Relaxed structures from a DFT study of these cases:
- a single Ru adatom on Si(100)-(2×1), with one H on each dimer atom
- a 2-atom Ru cluster on Si(100)-(2×1), with one H on each dimer atom
- a 3-atom Ru cluster on Si(100)-(2×1), with one H on each dimer atom

They can include metastable forms and reference structures, such as a clean host or a free molecule. Learned potentials proposed many of the starting structures, and made any amorphous part.

A slab (H24RuSi56, net moment 2 μB), relaxed in r2SCAN+rVV10 with the first 32 atoms held:
81
Lattice="10.8715 0 0 0 10.8715 0 0 0 28.8" pbc="T T F"
H 0.804 0.807 2.006
H 6.238 0.805 2
H 1.911 1.913 2.006
H 7.349 1.916 2
H 3.522 3.525 2.006
H 8.956 3.523 2
H 4.629 4.631 2.006
H 10.066 4.633 2
H 0.802 6.241 2
H 6.24 6.243 2.006
H 7.347 7.349 2.006
H 1.913 7.351 2
H 3.52 8.959 2
H 8.958 8.961 2.006
H 4.631 10.069 2
H 10.064 10.067 2.006
Si -0.001 0.001 2.928
Si 5.434 0.001 2.928
Si 2.716 2.719 2.928
Si 8.152 2.719 2.928
Si -0.001 5.437 2.928
Si 5.434 5.437 2.928
Si 2.716 8.155 2.928
Si 8.152 8.155 2.928
Si 4.076 1.36 4.287
Si 9.511 1.36 4.287
Si 1.358 4.078 4.287
Si 6.793 4.078 4.287
Si 4.076 6.796 4.287
Si 9.511 6.796 4.287
Si 1.358 9.514 4.287
Si 6.793 9.514 4.287
Si 8.129 0.025 5.648
Si 5.458 2.695 5.648
Si 10.853 2.731 5.642
Si 8.163 5.42 5.641
Si 2.701 5.453 5.642
Si 0.016 8.138 5.643
Si 5.423 8.172 5.642
Si 2.734 10.863 5.641
Si 1.358 1.361 6.94
Si 4.076 4.077 6.923
Si 6.793 6.796 6.94
Si 9.511 9.514 6.923
Si 1.358 6.795 7.045
Si 6.794 1.36 7.091
Si 9.475 4.044 7.058
Si 4.11 9.55 7.058
Si 2.715 2.735 8.25
Si 8.168 8.152 8.25
Si 0.002 10.857 8.25
Si 5.419 5.438 8.25
Si 10.831 5.398 8.399
Si 2.756 8.194 8.399
Si 5.445 0.012 8.505
Si 8.142 2.709 8.505
Si 9.593 1.275 9.742
Si 3.996 1.446 9.743
Si 1.411 4.019 9.728
Si 6.708 4.157 9.743
Si 4.134 6.743 9.728
Ru 1.354 6.799 9.716
Si 9.452 6.849 9.731
Si 6.878 9.432 9.742
Si 1.304 9.573 9.73
Si 2.213 0.504 10.962
Si 0.503 2.217 10.961
Si 4.91 3.243 10.96
Si 3.19 4.963 10.959
Si 7.649 5.94 10.962
Si 5.937 7.65 10.961
Si 10.396 8.629 10.964
Si 8.677 10.348 10.955
H 2.593 0.138 12.359
H 0.123 2.583 12.357
H 5.275 2.878 12.362
H 2.842 5.312 12.368
H 8.015 5.56 12.359
H 5.57 8.031 12.357
H 10.734 8.291 12.379
H 8.317 10.709 12.36

A slab (H24RuSi56, net moment 2 μB), relaxed in PBEsol with the first 32 atoms held:
81
Lattice="10.8715 0 0 0 10.8715 0 0 0 28.8" pbc="T T F"
H 0.804 0.807 2.006
H 6.238 0.805 2
H 1.911 1.913 2.006
H 7.349 1.916 2
H 3.522 3.525 2.006
H 8.956 3.523 2
H 4.629 4.631 2.006
H 10.066 4.633 2
H 0.802 6.241 2
H 6.24 6.243 2.006
H 7.347 7.349 2.006
H 1.913 7.351 2
H 3.52 8.959 2
H 8.958 8.961 2.006
H 4.631 10.069 2
H 10.064 10.067 2.006
Si -0.001 0.001 2.928
Si 5.434 0.001 2.928
Si 2.716 2.719 2.928
Si 8.152 2.719 2.928
Si -0.001 5.437 2.928
Si 5.434 5.437 2.928
Si 2.716 8.155 2.928
Si 8.152 8.155 2.928
Si 4.076 1.36 4.287
Si 9.511 1.36 4.287
Si 1.358 4.078 4.287
Si 6.793 4.078 4.287
Si 4.076 6.796 4.287
Si 9.511 6.796 4.287
Si 1.358 9.514 4.287
Si 6.793 9.514 4.287
Si 8.127 0.026 5.643
Si 5.459 2.694 5.643
Si 10.854 2.728 5.637
Si 8.161 5.421 5.638
Si 2.697 5.457 5.641
Si 0.018 8.135 5.64
Si 5.426 8.171 5.638
Si 2.733 10.864 5.638
Si 1.357 1.36 6.938
Si 4.076 4.078 6.911
Si 6.793 6.796 6.939
Si 9.511 9.514 6.91
Si 9.465 4.032 7.046
Si 4.121 9.559 7.046
Si 6.793 1.36 7.083
Si 1.357 6.796 7.05
Si 2.714 2.742 8.241
Si 5.411 5.439 8.241
Si 8.176 8.153 8.241
Si 0.001 10.849 8.241
Si 10.817 5.385 8.37
Si 2.768 8.207 8.371
Si 5.45 0.017 8.498
Si 8.136 2.703 8.498
Ru 1.361 6.792 9.637
Si 9.592 1.271 9.728
Si 3.995 1.449 9.727
Si 1.412 4.042 9.709
Si 6.704 4.159 9.727
Si 4.112 6.742 9.71
Si 9.475 6.851 9.709
Si 6.882 9.434 9.728
Si 1.302 9.549 9.71
Si 2.207 0.502 10.929
Si 0.508 2.219 10.929
Si 4.897 3.256 10.939
Si 7.652 5.946 10.929
Si 5.935 7.646 10.929
Si 10.402 8.623 10.949
Si 8.688 10.337 10.94
Si 3.184 4.97 10.951
H 2.584 0.144 12.342
H 0.131 2.576 12.342
H 8.01 5.57 12.342
H 5.578 8.023 12.342
H 5.26 2.893 12.355
H 2.854 5.299 12.383
H 10.732 8.292 12.38
H 8.324 10.7 12.355

A slab (H24RuSi56, net moment 2 μB), relaxed in rev-vdW-DF2 with the first 32 atoms held:
81
Lattice="10.8715 0 0 0 10.8715 0 0 0 28.8" pbc="T T F"
H 0.804 0.807 2.006
H 6.238 0.805 2
H 1.911 1.913 2.006
H 7.349 1.916 2
H 3.522 3.525 2.006
H 8.956 3.523 2
H 4.629 4.631 2.006
H 10.066 4.633 2
H 0.802 6.241 2
H 6.24 6.243 2.006
H 7.347 7.349 2.006
H 1.913 7.351 2
H 3.52 8.959 2
H 8.958 8.961 2.006
H 4.631 10.069 2
H 10.064 10.067 2.006
Si -0.001 0.001 2.928
Si 5.434 0.001 2.928
Si 2.716 2.719 2.928
Si 8.152 2.719 2.928
Si -0.001 5.437 2.928
Si 5.434 5.437 2.928
Si 2.716 8.155 2.928
Si 8.152 8.155 2.928
Si 4.076 1.36 4.287
Si 9.511 1.36 4.287
Si 1.358 4.078 4.287
Si 6.793 4.078 4.287
Si 4.076 6.796 4.287
Si 9.511 6.796 4.287
Si 1.358 9.514 4.287
Si 6.793 9.514 4.287
Si 8.129 0.025 5.657
Si 5.458 2.696 5.657
Si 10.855 2.728 5.652
Si 8.159 5.423 5.651
Si 2.701 5.453 5.652
Si 0.014 8.139 5.652
Si 5.425 8.17 5.652
Si 2.731 10.866 5.651
Si 4.077 4.077 6.941
Si 9.51 9.515 6.941
Si 1.358 1.361 6.965
Si 6.792 6.795 6.965
Si 6.793 1.36 7.106
Si 9.468 4.037 7.071
Si 1.358 6.795 7.066
Si 4.116 9.557 7.071
Si 2.718 2.738 8.281
Si 5.415 5.436 8.281
Si 8.171 8.153 8.279
Si 0.001 10.853 8.279
Si 10.822 5.39 8.411
Si 2.763 8.203 8.412
Si 5.447 0.015 8.53
Si 8.139 2.706 8.53
Ru 1.355 6.798 9.711
Si 9.59 1.277 9.776
Si 3.998 1.444 9.78
Si 1.417 4.035 9.763
Si 6.71 4.155 9.78
Si 4.118 6.736 9.764
Si 9.466 6.853 9.765
Si 6.876 9.434 9.776
Si 1.3 9.559 9.765
Si 2.213 0.499 11.002
Si 0.501 2.226 11
Si 4.918 3.236 11.011
Si 3.192 4.962 11.021
Si 7.655 5.94 11.002
Si 5.928 7.652 11.001
Si 10.397 8.628 11.019
Si 8.672 10.353 11.003
H 2.597 0.131 12.408
H 0.113 2.596 12.405
H 5.302 2.851 12.414
H 2.855 5.301 12.447
H 8.023 5.556 12.408
H 5.558 8.039 12.405
H 10.727 8.296 12.448
H 8.299 10.725 12.412

A slab (H24Ru2Si56), relaxed in r2SCAN+rVV10 with the first 32 atoms held:
82
Lattice="10.8715 0 0 0 10.8715 0 0 0 28.8" pbc="T T F"
H 0.804 0.807 2.006
H 6.238 0.805 2
H 1.911 1.913 2.006
H 7.349 1.916 2
H 3.522 3.525 2.006
H 8.956 3.523 2
H 4.629 4.631 2.006
H 10.066 4.633 2
H 0.802 6.241 2
H 6.24 6.243 2.006
H 7.347 7.349 2.006
H 1.913 7.351 2
H 3.52 8.959 2
H 8.958 8.961 2.006
H 4.631 10.069 2
H 10.064 10.067 2.006
Si -0.001 0.001 2.928
Si 5.434 0.001 2.928
Si 2.716 2.719 2.928
Si 8.152 2.719 2.928
Si -0.001 5.437 2.928
Si 5.434 5.437 2.928
Si 2.716 8.155 2.928
Si 8.152 8.155 2.928
Si 4.076 1.36 4.287
Si 9.511 1.36 4.287
Si 1.358 4.078 4.287
Si 6.793 4.078 4.287
Si 4.076 6.796 4.287
Si 9.511 6.796 4.287
Si 1.358 9.514 4.287
Si 6.793 9.514 4.287
Si 10.844 2.716 5.629
Si 2.744 5.439 5.625
Si 8.138 5.419 5.624
Si 0.018 8.155 5.622
Si 8.142 0.019 5.661
Si 5.465 2.699 5.665
Si 5.405 8.178 5.662
Si 2.73 10.867 5.668
Si 6.765 6.768 6.939
Si 9.494 9.477 6.946
Si 1.337 1.371 6.962
Si 9.444 4.031 6.991
Si 4.072 4.061 6.963
Si 1.556 6.969 6.967
Si 6.85 1.405 7.115
Si 4.13 9.586 7.111
Si 0.085 5.475 7.869
Si 2.642 2.784 8.297
Si 5.442 5.398 8.299
Si 8.145 8.086 8.261
Si 10.842 10.848 8.254
Si 5.487 0.059 8.534
Si 2.841 8.165 8.514
Si 8.11 2.669 8.718
Ru 9.831 4.304 9.392
Ru 0.83 6.819 9.547
Si 3.958 1.461 9.744
Si 9.369 6.646 9.689
Si 6.878 9.388 9.742
Si 1.247 9.521 9.716
Si 9.576 1.163 9.844
Si 1.318 4.098 9.804
Si 4.164 6.695 9.794
Si 6.636 4.127 9.895
Si 2.212 0.44 10.943
Si 0.5 2.176 11.01
Si 3.116 4.978 11.041
Si 5.92 7.652 11.014
Si 8.748 10.114 10.976
Si 4.793 3.237 11.056
Si 7.599 5.932 11.092
Si 10.514 8.445 11.054
H 2.608 0.06 12.332
H 0.146 2.449 12.435
H 2.789 5.4 12.434
H 5.525 8.095 12.384
H 8.409 10.403 12.403
H 5.13 2.834 12.454
H 7.967 5.584 12.496
H 10.868 8.363 12.504

A slab (H24Ru2Si56), relaxed in PBEsol with the first 32 atoms held:
82
Lattice="10.8715 0 0 0 10.8715 0 0 0 28.8" pbc="T T F"
H 0.804 0.807 2.006
H 6.238 0.805 2
H 1.911 1.913 2.006
H 7.349 1.916 2
H 3.522 3.525 2.006
H 8.956 3.523 2
H 4.629 4.631 2.006
H 10.066 4.633 2
H 0.802 6.241 2
H 6.24 6.243 2.006
H 7.347 7.349 2.006
H 1.913 7.351 2
H 3.52 8.959 2
H 8.958 8.961 2.006
H 4.631 10.069 2
H 10.064 10.067 2.006
Si -0.001 0.001 2.928
Si 5.434 0.001 2.928
Si 2.716 2.719 2.928
Si 8.152 2.719 2.928
Si -0.001 5.437 2.928
Si 5.434 5.437 2.928
Si 2.716 8.155 2.928
Si 8.152 8.155 2.928
Si 4.076 1.36 4.287
Si 9.511 1.36 4.287
Si 1.358 4.078 4.287
Si 6.793 4.078 4.287
Si 4.076 6.796 4.287
Si 9.511 6.796 4.287
Si 1.358 9.514 4.287
Si 6.793 9.514 4.287
Si 10.844 2.714 5.624
Si 2.734 5.448 5.628
Si 8.139 5.417 5.622
Si 0.021 8.152 5.62
Si 8.141 0.021 5.657
Si 5.465 2.701 5.659
Si 5.405 8.178 5.66
Si 2.73 10.867 5.664
Si 6.768 6.769 6.935
Si 9.496 9.479 6.934
Si 1.341 1.373 6.957
Si 9.411 3.992 6.985
Si 4.074 4.069 6.951
Si 1.575 7 6.973
Si 6.857 1.414 7.103
Si 4.141 9.598 7.102
Si 0.089 5.45 7.797
Si 8.157 8.084 8.25
Si 10.846 10.844 8.242
Si 2.644 2.796 8.281
Si 5.446 5.398 8.293
Si 5.496 0.07 8.529
Si 2.871 8.185 8.528
Si 8.097 2.657 8.735
Ru 9.831 4.285 9.359
Ru 0.874 6.776 9.477
Si 3.95 1.468 9.725
Si 1.327 4.152 9.745
Si 9.387 6.632 9.655
Si 6.894 9.39 9.726
Si 1.247 9.511 9.703
Si 9.576 1.16 9.826
Si 4.187 6.706 9.793
Si 6.625 4.12 9.891
Si 2.175 0.475 10.905
Si 8.784 10.089 10.944
Si 0.481 2.233 10.954
Si 4.762 3.252 11.037
Si 3.105 5.006 11.02
Si 5.966 7.64 10.997
Si 10.516 8.39 11.005
Si 7.63 5.907 11.062
H 2.559 0.128 12.32
H 0.137 2.486 12.398
H 2.768 5.411 12.428
H 5.584 8.077 12.386
H 8.457 10.356 12.392
H 5.087 2.853 12.452
H 7.999 5.572 12.481
H 10.866 8.293 12.467

A slab (H24Ru2Si56), relaxed in rev-vdW-DF2 with the first 32 atoms held:
82
Lattice="10.8715 0 0 0 10.8715 0 0 0 28.8" pbc="T T F"
H 0.804 0.807 2.006
H 6.238 0.805 2
H 1.911 1.913 2.006
H 7.349 1.916 2
H 3.522 3.525 2.006
H 8.956 3.523 2
H 4.629 4.631 2.006
H 10.066 4.633 2
H 0.802 6.241 2
H 6.24 6.243 2.006
H 7.347 7.349 2.006
H 1.913 7.351 2
H 3.52 8.959 2
H 8.958 8.961 2.006
H 4.631 10.069 2
H 10.064 10.067 2.006
Si -0.001 0.001 2.928
Si 5.434 0.001 2.928
Si 2.716 2.719 2.928
Si 8.152 2.719 2.928
Si -0.001 5.437 2.928
Si 5.434 5.437 2.928
Si 2.716 8.155 2.928
Si 8.152 8.155 2.928
Si 4.076 1.36 4.287
Si 9.511 1.36 4.287
Si 1.358 4.078 4.287
Si 6.793 4.078 4.287
Si 4.076 6.796 4.287
Si 9.511 6.796 4.287
Si 1.358 9.514 4.287
Si 6.793 9.514 4.287
Si 10.847 2.712 5.638
Si 2.748 5.435 5.635
Si 8.135 5.422 5.634
Si 0.016 8.157 5.632
Si 8.143 0.018 5.673
Si 5.464 2.7 5.676
Si 5.406 8.177 5.672
Si 2.729 10.868 5.68
Si 1.337 1.371 6.988
Si 9.422 4.009 7
Si 4.073 4.06 6.989
Si 6.761 6.767 6.962
Si 1.567 6.981 6.975
Si 9.493 9.475 6.97
Si 6.851 1.406 7.133
Si 4.135 9.588 7.127
Si 0.088 5.468 7.859
Si 2.639 2.787 8.332
Si 5.443 5.396 8.334
Si 8.142 8.085 8.291
Si 10.84 10.847 8.286
Si 2.846 8.171 8.544
Si 5.488 0.062 8.561
Si 8.104 2.662 8.756
Ru 9.836 4.295 9.41
Ru 0.822 6.81 9.574
Si 9.351 6.636 9.726
Si 1.246 9.514 9.749
Si 3.959 1.46 9.783
Si 1.325 4.104 9.849
Si 4.158 6.695 9.835
Si 6.876 9.39 9.781
Si 9.576 1.16 9.889
Si 6.642 4.131 9.943
Si 2.215 0.433 10.991
Si 8.748 10.107 11.029
Si 0.499 2.178 11.061
Si 4.798 3.231 11.11
Si 3.117 4.981 11.099
Si 5.905 7.664 11.067
Si 10.519 8.432 11.108
Si 7.591 5.941 11.155
H 2.623 0.041 12.385
H 5.495 8.126 12.438
H 0.134 2.446 12.495
H 5.143 2.812 12.513
H 2.787 5.412 12.5
H 8.397 10.404 12.463
H 7.967 5.586 12.566
H 0.016 8.356 12.565

A slab (H24Ru3Si56, net moment 1 μB), relaxed in r2SCAN+rVV10 with the first 32 atoms held:
83
Lattice="10.8715 0 0 0 10.8715 0 0 0 28.8" pbc="T T F"
H 0.804 0.807 2.006
H 6.238 0.805 2
H 1.911 1.913 2.006
H 7.349 1.916 2
H 3.522 3.525 2.006
H 8.956 3.523 2
H 4.629 4.631 2.006
H 10.066 4.633 2
H 0.802 6.241 2
H 6.24 6.243 2.006
H 7.347 7.349 2.006
H 1.913 7.351 2
H 3.52 8.959 2
H 8.958 8.961 2.006
H 4.631 10.069 2
H 10.064 10.067 2.006
Si -0.001 0.001 2.928
Si 5.434 0.001 2.928
Si 2.716 2.719 2.928
Si 8.152 2.719 2.928
Si -0.001 5.437 2.928
Si 5.434 5.437 2.928
Si 2.716 8.155 2.928
Si 8.152 8.155 2.928
Si 4.076 1.36 4.287
Si 9.511 1.36 4.287
Si 1.358 4.078 4.287
Si 6.793 4.078 4.287
Si 4.076 6.796 4.287
Si 9.511 6.796 4.287
Si 1.358 9.514 4.287
Si 6.793 9.514 4.287
Si 8.137 0.014 5.65
Si 5.455 2.706 5.639
Si 8.153 5.389 5.639
Si 0.046 8.154 5.639
Si 5.422 8.17 5.649
Si 2.73 10.852 5.639
Si 10.839 2.763 5.656
Si 2.673 5.468 5.657
Si 1.329 1.339 6.915
Si 4.097 4.107 6.915
Si 6.8 6.779 6.92
Si 9.528 9.507 6.92
Si 6.774 1.338 7.066
Si 9.505 4.113 7.106
Si 1.321 6.801 7.106
Si 4.098 9.534 7.065
Si 2.737 2.699 8.161
Si 8.389 7.917 8.19
Si 5.437 5.454 8.291
Si 10.172 6.134 8.314
Si 10.853 10.869 8.291
Si 5.502 10.806 8.544
Si 8.016 2.641 8.58
Si 2.795 8.291 8.579
Si 1.252 4.186 9.194
Ru 9.788 4.006 9.503
Ru 1.428 6.523 9.505
Si 7.063 9.244 9.701
Si 9.486 1.225 9.792
Si 3.971 1.465 9.757
Si 6.667 4.142 9.811
Si 4.21 6.822 9.792
Si 1.294 9.639 9.809
Si 10.16 6.141 10.835
Si 0.374 2.4 10.902
Si 3.035 5.063 10.902
Si 2.097 0.664 10.955
Si 4.77 3.34 10.956
Si 6.108 7.554 11.033
Si 8.756 10.195 11.032
Si 7.758 5.773 11.173
Si 10.537 8.543 11.171
Ru 0.896 4.539 11.481
H 2.404 0.433 12.399
H 5.001 3.033 12.399
H 5.758 8.04 12.402
H 8.272 10.543 12.402
H 0.427 3.094 12.466
H 2.34 5.01 12.466
H 7.673 5.231 12.566
H 0.207 8.629 12.564

A slab (H24Ru3Si56), relaxed in r2SCAN+rVV10 with the first 32 atoms held:
83
Lattice="10.8715 0 0 0 10.8715 0 0 0 28.8" pbc="T T F"
H 0.804 0.807 2.006
H 6.238 0.805 2
H 1.911 1.913 2.006
H 7.349 1.916 2
H 3.522 3.525 2.006
H 8.956 3.523 2
H 4.629 4.631 2.006
H 10.066 4.633 2
H 0.802 6.241 2
H 6.24 6.243 2.006
H 7.347 7.349 2.006
H 1.913 7.351 2
H 3.52 8.959 2
H 8.958 8.961 2.006
H 4.631 10.069 2
H 10.064 10.067 2.006
Si -0.001 0.001 2.928
Si 5.434 0.001 2.928
Si 2.716 2.719 2.928
Si 8.152 2.719 2.928
Si -0.001 5.437 2.928
Si 5.434 5.437 2.928
Si 2.716 8.155 2.928
Si 8.152 8.155 2.928
Si 4.076 1.36 4.287
Si 9.511 1.36 4.287
Si 1.358 4.078 4.287
Si 6.793 4.078 4.287
Si 4.076 6.796 4.287
Si 9.511 6.796 4.287
Si 1.358 9.514 4.287
Si 6.793 9.514 4.287
Si 5.447 2.714 5.626
Si 10.826 2.758 5.643
Si 2.675 5.475 5.647
Si 0.011 8.152 5.631
Si 2.743 10.834 5.618
Si 8.17 10.87 5.65
Si 8.167 5.424 5.668
Si 5.428 8.155 5.673
Si 1.347 1.331 6.86
Si 4.077 4.114 6.909
Si 6.779 1.33 7.01
Si 6.82 6.793 7.008
Si 9.542 9.499 6.983
Si 9.426 4.032 7.099
Si 1.348 6.855 7.079
Si 4.053 9.496 7.066
Si 2.796 2.615 8.124
Si 10.865 0.066 8.277
Si 5.361 5.479 8.296
Si 8.253 8.108 8.351
Si 5.494 10.806 8.393
Si 7.819 2.811 8.502
Si 10.793 5.66 8.533
Si 2.632 8.262 8.536
Ru 9.834 3.695 9.482
Si 4.139 1.398 9.623
Si 9.483 1.405 9.611
Si 1.303 3.557 9.594
Si 4.133 6.877 9.721
Si 6.938 9.491 9.733
Si 6.442 4.187 9.907
Si 1.234 9.735 9.864
Si 9.449 6.97 10.107
Ru 0.602 5.509 10.738
Si 2.864 5.418 11.022
Si 5.901 7.78 10.984
Si 8.604 10.608 11.006
Si 2.594 0.443 11.057
Si 7.507 5.993 11.065
Si 4.739 3.039 11.157
Si 10.287 8.915 11.156
H 1.679 6.683 11.439
Ru 2.268 3.286 11.622
H 1.639 1.543 11.737
Si 10.721 3.515 11.686
H 3.234 10.639 12.222
H 8.079 0.186 12.329
H 5.532 2.415 12.27
H 5.444 8.217 12.336
H 7.792 5.62 12.481
H 10.681 8.655 12.57

A slab (H24Ru3Si56, net moment 0.9 μB), relaxed in PBEsol with the first 32 atoms held:
83
Lattice="10.8715 0 0 0 10.8715 0 0 0 28.8" pbc="T T F"
H 0.804 0.807 2.006
H 6.238 0.805 2
H 1.911 1.913 2.006
H 7.349 1.916 2
H 3.522 3.525 2.006
H 8.956 3.523 2
H 4.629 4.631 2.006
H 10.066 4.633 2
H 0.802 6.241 2
H 6.24 6.243 2.006
H 7.347 7.349 2.006
H 1.913 7.351 2
H 3.52 8.959 2
H 8.958 8.961 2.006
H 4.631 10.069 2
H 10.064 10.067 2.006
Si -0.001 0.001 2.928
Si 5.434 0.001 2.928
Si 2.716 2.719 2.928
Si 8.152 2.719 2.928
Si -0.001 5.437 2.928
Si 5.434 5.437 2.928
Si 2.716 8.155 2.928
Si 8.152 8.155 2.928
Si 4.076 1.36 4.287
Si 9.511 1.36 4.287
Si 1.358 4.078 4.287
Si 6.793 4.078 4.287
Si 4.076 6.796 4.287
Si 9.511 6.796 4.287
Si 1.358 9.514 4.287
Si 6.793 9.514 4.287
Si 8.136 0.01 5.644
Si 5.454 2.705 5.633
Si 8.158 5.389 5.639
Si 0.047 8.149 5.639
Si 5.425 8.171 5.644
Si 2.731 10.854 5.633
Si 10.836 2.764 5.651
Si 2.672 5.471 5.651
Si 1.324 1.339 6.902
Si 4.097 4.111 6.903
Si 6.805 6.783 6.915
Si 9.524 9.502 6.915
Si 6.764 1.329 7.05
Si 4.107 9.543 7.05
Si 9.501 4.101 7.104
Si 1.335 6.807 7.104
Si 2.726 2.709 8.142
Si 8.394 7.913 8.197
Si 10.851 0 8.277
Si 5.436 5.456 8.278
Si 10.16 6.147 8.299
Si 8.007 2.634 8.55
Si 2.802 8.3 8.55
Si 5.498 10.809 8.537
Si 1.222 4.213 9.139
Ru 9.758 4.022 9.498
Ru 1.413 6.549 9.498
Si 3.963 1.472 9.732
Si 7.058 9.249 9.679
Si 9.47 1.22 9.77
Si 6.669 4.133 9.779
Si 4.216 6.837 9.771
Si 1.303 9.638 9.779
Si 0.358 2.409 10.84
Si 3.026 5.078 10.84
Si 10.179 6.128 10.826
Si 2.077 0.681 10.914
Si 4.754 3.359 10.913
Si 6.136 7.535 10.995
Si 8.773 10.171 10.995
Si 7.787 5.759 11.111
Si 10.549 8.52 11.11
Ru 0.909 4.526 11.445
H 2.366 0.474 12.377
H 4.96 3.069 12.377
H 5.803 7.995 12.391
H 8.314 10.503 12.391
H 0.486 3.153 12.462
H 2.282 4.947 12.462
H 7.697 5.224 12.519
H 0.213 8.61 12.518

A slab (H24Ru3Si56, net moment 1 μB), relaxed in rev-vdW-DF2 with the first 32 atoms held:
83
Lattice="10.8715 0 0 0 10.8715 0 0 0 28.8" pbc="T T F"
H 0.804 0.807 2.006
H 6.238 0.805 2
H 1.911 1.913 2.006
H 7.349 1.916 2
H 3.522 3.525 2.006
H 8.956 3.523 2
H 4.629 4.631 2.006
H 10.066 4.633 2
H 0.802 6.241 2
H 6.24 6.243 2.006
H 7.347 7.349 2.006
H 1.913 7.351 2
H 3.52 8.959 2
H 8.958 8.961 2.006
H 4.631 10.069 2
H 10.064 10.067 2.006
Si -0.001 0.001 2.928
Si 5.434 0.001 2.928
Si 2.716 2.719 2.928
Si 8.152 2.719 2.928
Si -0.001 5.437 2.928
Si 5.434 5.437 2.928
Si 2.716 8.155 2.928
Si 8.152 8.155 2.928
Si 4.076 1.36 4.287
Si 9.511 1.36 4.287
Si 1.358 4.078 4.287
Si 6.793 4.078 4.287
Si 4.076 6.796 4.287
Si 9.511 6.796 4.287
Si 1.358 9.514 4.287
Si 6.793 9.514 4.287
Si 5.455 2.707 5.648
Si 2.729 10.853 5.648
Si 8.138 0.012 5.659
Si 10.84 2.762 5.667
Si 8.154 5.391 5.65
Si 2.674 5.467 5.667
Si 0.044 8.154 5.65
Si 5.423 8.169 5.659
Si 1.327 1.336 6.936
Si 4.1 4.108 6.936
Si 6.802 6.782 6.943
Si 9.525 9.506 6.943
Si 6.772 1.336 7.081
Si 9.508 4.115 7.12
Si 1.319 6.798 7.12
Si 4.099 9.535 7.081
Si 2.742 2.694 8.186
Si 8.382 7.925 8.232
Si 5.441 5.454 8.322
Si 10.853 10.866 8.322
Si 10.154 6.154 8.35
Si 8.015 2.636 8.604
Si 2.8 8.292 8.604
Si 5.5 10.807 8.573
Si 1.248 4.188 9.203
Ru 9.78 4.016 9.527
Ru 1.422 6.528 9.528
Si 7.056 9.251 9.746
Si 9.48 1.217 9.831
Si 3.971 1.464 9.799
Si 6.679 4.142 9.844
Si 4.218 6.827 9.83
Si 1.293 9.628 9.845
Si 10.164 6.14 10.908
Si 2.102 0.648 11.007
Si 0.36 2.376 10.965
Si 4.787 3.334 11.007
Si 3.058 5.075 10.964
Si 6.109 7.559 11.088
Si 8.748 10.197 11.088
Si 7.764 5.773 11.223
Si 10.534 8.541 11.222
Ru 0.909 4.526 11.512
H 2.422 0.407 12.458
H 5.028 3.015 12.457
H 0.389 3.094 12.529
H 2.341 5.045 12.529
H 5.747 8.051 12.463
H 8.256 10.559 12.463
H 7.664 5.209 12.618
H 0.226 8.641 12.618
